Relaxed structures from a DFT study of the aqueous oxidation of the Si-Si bond of SiF3-SiH3 (a cluster model of silicon) by HO2⁻; 3 further explicit waters, multistep oxidation

They can include metastable forms and fragments. Learned potentials proposed many of the starting structures.

The reactants' complex (3 F, 10 H, 5 O and 2 Si atoms, charge -1, singlet), relaxed in B3LYP-D4 in a continuum of water:
20
pbc="F F F"
F 1.618 0.56 1.38
Si 2.122 -0.184 0.047
F 3.637 0.409 -0.043
F 2.451 -1.717 0.42
Si 1.154 0.232 -2.031
O -1.266 -0.501 0.734
O -0.123 -1.21 0.176
O -1.12 2.164 0.617
O -0.661 -0.489 3.32
O -2.915 -0.563 -1.336
H 1.023 -1.072 -2.723
H 2.057 1.115 -2.811
H -0.166 0.877 -1.872
H -0.084 -2.031 0.697
H -1.183 2.407 -0.318
H -1.108 1.164 0.616
H -0.907 -0.482 2.347
H 0.221 -0.089 3.342
H -2.297 -0.535 -0.543
H -2.452 -0.056 -2.019

The products' complex (3 F, 10 H, 5 O and 2 Si atoms, charge -1, singlet), relaxed in B3LYP-D4 in a continuum of water:
20
pbc="F F F"
F -0.408 2.541 -0.031
Si 0.712 1.537 -0.862
F 1.88 0.618 -1.698
F 1.502 2.902 -1.339
Si -2.133 1.086 -1.843
O -0.493 0.943 -1.846
O 1.078 0.801 0.586
O -0.977 -0.301 1.999
O 0.362 -2.702 1.956
O 2.543 -1.509 0.765
H -2.645 0.2 -2.917
H -2.712 0.646 -0.548
H -2.569 2.475 -2.127
H 1.691 0.027 0.541
H -1.765 -0.243 1.437
H -0.273 0.182 1.497
H -0.218 -1.9 1.97
H -0.1 -3.339 1.39
H 2.728 -1.933 -0.086
H 1.797 -2.03 1.155

An intermediate (3 F, 10 H, 5 O and 2 Si atoms, charge -1, singlet), relaxed in B3LYP-D4 in a continuum of water:
20
pbc="F F F"
F -1.783 -1.08 2.735
Si -1.096 -0.266 1.476
F 0.357 -1.271 1.725
F -2.511 0.676 1.308
Si 0.298 1.591 1.809
O 1.992 -2.188 -0.17
O 0.998 -2.06 -1.209
O 1.383 0.413 -2.148
O -1.299 0.978 -2.023
O -1.34 -0.932 -0.04
H 1.379 1.591 0.781
H -0.391 2.908 1.723
H 0.973 1.53 3.137
H -1.462 0.277 -1.347
H 1.784 0.938 -1.437
H 0.434 0.698 -2.164
H -1.802 0.704 -2.805
H -0.605 -1.487 -0.379
H 1.494 -1.867 0.621
H 1.198 -1.154 -1.592

An intermediate (3 F, 10 H, 5 O and 2 Si atoms, charge -1, singlet), relaxed in B3LYP-D4 in a continuum of water:
20
pbc="F F F"
F 1.737 -2.9 -0.34
Si 0.789 -1.71 0.454
F 1.105 -2.408 1.91
F 1.941 -0.576 0.146
Si -0.969 -2.345 -0.988
O -0.319 -0.52 1.158
O 0.211 0.264 2.273
O 1.404 2.421 1.122
O -1.782 1.337 -0.22
O 0.447 2.298 -1.451
H -2.267 -1.643 -0.81
H -0.54 -2.139 -2.4
H -1.224 -3.803 -0.82
H 0.632 1.046 1.819
H 1.123 2.425 0.173
H 1.053 3.246 1.49
H 0.878 1.574 -1.931
H -2.482 0.894 -0.724
H -0.415 1.923 -1.139
H -1.324 0.615 0.278

An intermediate (3 F, 10 H, 5 O and 2 Si atoms, charge -1, singlet), relaxed in B3LYP-D4 in a continuum of water:
20
pbc="F F F"
F 2.898 -1.052 1.234
Si 1.691 -0.22 0.386
F 0.568 -0.617 1.525
F 2.401 1.217 0.71
Si 2.093 -1.536 -1.513
O -2.768 0.568 0.966
O -2.28 -0.313 2.032
O -1.78 -0.45 -1.161
O -0.976 2.396 0.952
O 0.382 0.772 -0.504
H 2.061 -2.973 -1.135
H 3.459 -1.224 -2.015
H 1.124 -1.31 -2.614
H -1.329 -0.406 1.832
H -2.255 -0.096 -0.312
H -1.732 -1.412 -1.06
H -0.069 1.513 0.048
H -1.308 3.186 0.501
H -1.766 1.729 0.983
H -0.414 0.226 -0.854

An intermediate (3 F, 10 H, 5 O and 2 Si atoms, charge -1, singlet), relaxed in B3LYP-D4 in a continuum of water:
20
pbc="F F F"
F 0.531 -2.888 0.935
Si 0.811 -1.363 0.263
F 1.72 -0.866 1.614
F 2.232 -1.867 -0.52
Si -0.548 -1.613 -1.681
O -0.649 -0.596 0.959
O -0.658 -0.243 2.391
O -2.105 1.556 0.216
O 0.35 2.663 0.638
O 1.349 0.484 -0.515
H 0.264 -1.866 -2.912
H -1.503 -2.762 -1.598
H -1.393 -0.426 -2.013
H 0.299 -0.233 2.594
H -2.316 1.525 -0.73
H 0.526 3.46 0.116
H -0.601 2.442 0.472
H 1.007 1.309 -0.056
H -1.631 0.705 0.395
H 2.314 0.579 -0.567
